Relaxed structures: Hf2GaC

In Hf2GaC, a fraction x of the Ga atoms was replaced by In. Every composition used one cell of 16 atoms with 4 of these sites, and the atoms and the lattice relaxed.

Hf2GaC (Cmcm), relaxed in r2SCAN (VASP):
{"group": "Cmcm", "cell": {"a": 3.275, "b": 5.671, "c": 13.909}, "sites": [["C", "4a", 0, 0, 0], ["Ga", "4c", 0, 0.3338, 0.25], ["Hf", "8f", 0, 0.3333, 0.5893]]}

Hf2GaC (Cmcm), relaxed in PBEsol (VASP):
{"group": "Cmcm", "cell": {"a": 3.253, "b": 5.629, "c": 13.896}, "sites": [["C", "4a", 0, 0, 0], ["Ga", "4c", 0, 0.3331, 0.25], ["Hf", "8f", 0, 0.3334, 0.5889]]}

Hf8InGa3C4 (Imm2), relaxed in PBEsol (VASP):
{"group": "Imm2", "cell": {"a": 3.261, "b": 28.249, "c": 5.642}, "sites": [["C", "4d", 0, 0.1268, 0.9994], ["C", "4d", 0, 0.3727, 0.0005], ["Ga", "2a", 0, 0, 0.6646], ["Ga", "4d", 0, 0.2499, 0.3329], ["Hf", "4d", 0, 0.0843, 0.3357], ["Hf", "4d", 0, 0.1709, 0.6674], ["Hf", "4d", 0, 0.3294, 0.6655], ["Hf", "4d", 0, 0.4167, 0.3309], ["In", "2b", 0, 0.5, 0.6709]]}

Hf4InGaC2 (C2/m), relaxed in PBEsol (VASP):
{"group": "C2/m", "cell": {"a": 29.244, "b": 3.27, "c": 5.655, "beta": 101.14}, "sites": [["C", "2a", 0, 0, 0], ["C", "2d", 0, 0.5, 0.5], ["C", "4i", 0.2494, 0.5, 0.7505], ["Ga", "4i", 0.1249, 0.5, 0.9602], ["Hf", "4i", 0.0422, 0.5, 0.2073], ["Hf", "4i", 0.0429, 0, 0.711], ["Hf", "4i", 0.2068, 0, 0.8768], ["Hf", "4i", 0.2081, 0.5, 0.3713], ["In", "4i", 0.1251, 0, 0.454]]}

Hf8In3GaC4 (Imm2), relaxed in PBEsol (VASP):
{"group": "Imm2", "cell": {"a": 3.278, "b": 29.053, "c": 5.675}, "sites": [["C", "4d", 0, 0.123, 0.9993], ["C", "4d", 0, 0.3764, 0.0005], ["Ga", "2a", 0, 0, 0.6644], ["Hf", "4d", 0, 0.0818, 0.3357], ["Hf", "4d", 0, 0.1651, 0.6675], ["Hf", "4d", 0, 0.3352, 0.6655], ["Hf", "4d", 0, 0.4192, 0.3308], ["In", "2b", 0, 0.5, 0.6709], ["In", "4d", 0, 0.2499, 0.333]]}

Hf2InC (started in P63/mmc), relaxed in r2SCAN (VASP):
{"group": "Cmcm", "cell": {"a": 3.31, "b": 5.732, "c": 14.784}, "sites": [["C", "4a", 0, 0, 0], ["Hf", "8f", 0, 0.3334, 0.0821], ["In", "4c", 0, 0.3334, 0.75]]}
